Relaxed crystal structures

CaPdIn2 (Cmcm), relaxed in r2SCAN+rVV10:
{"group": "Cmcm", "cell": {"a": 4.453, "b": 10.369, "c": 7.752}, "sites": [["Ca", "4c", 0, 0.0662, 0.25], ["Pd", "4c", 0, 0.7839, 0.25], ["In", "8f", 0, 0.3554, 0.0531]]}

LiPrIn2 (Cmcm), relaxed in r2SCAN+rVV10:
{"group": "Cmcm", "cell": {"a": 7.117, "b": 11.324, "c": 4.878}, "sites": [["Li", "4c", 0, 0.1425, 0.25], ["Pr", "4c", 0, 0.6624, 0.25], ["In", "8g", 0.2259, 0.9164, 0.25]]}

LiPrIn2 (Fm-3m), relaxed in r2SCAN+rVV10:
{"group": "Fm-3m", "cell": {"a": 7.366}, "sites": [["Li", "4b", 0.5, 0.5, 0.5], ["Pr", "4a", 0, 0, 0], ["In", "8c", 0.25, 0.25, 0.25]]}

LiTlIn2 (Fm-3m), relaxed in r2SCAN+rVV10:
{"group": "Fm-3m", "cell": {"a": 7.323}, "sites": [["Li", "4b", 0.5, 0.5, 0.5], ["Tl", "4a", 0, 0, 0], ["In", "8c", 0.25, 0.25, 0.25]]}

YCuIn2 (I4/mmm), relaxed in PBEsol:
{"group": "I4/mmm", "cell": {"a": 4.548, "c": 16.03}, "sites": [["Y", "4e", 0, 0, 0.1379], ["Cu", "4d", 0, 0.5, 0.25], ["In", "4c", 0, 0.5, 0], ["In", "4e", 0, 0, 0.3459]]}

PmMgIn2 (P4/mmm), relaxed in r2SCAN+rVV10:
{"group": "P4/mmm", "cell": {"a": 4.657, "c": 4.543}, "sites": [["Pm", "1a", 0, 0, 0], ["Mg", "1c", 0.5, 0.5, 0], ["In", "2e", 0, 0.5, 0.5]]}

PmMgIn2 (Fm-3m), relaxed in r2SCAN+rVV10:
{"group": "Fm-3m", "cell": {"a": 7.383}, "sites": [["Mg", "4b", 0.5, 0.5, 0.5], ["Pm", "4a", 0, 0, 0], ["In", "8c", 0.25, 0.25, 0.25]]}
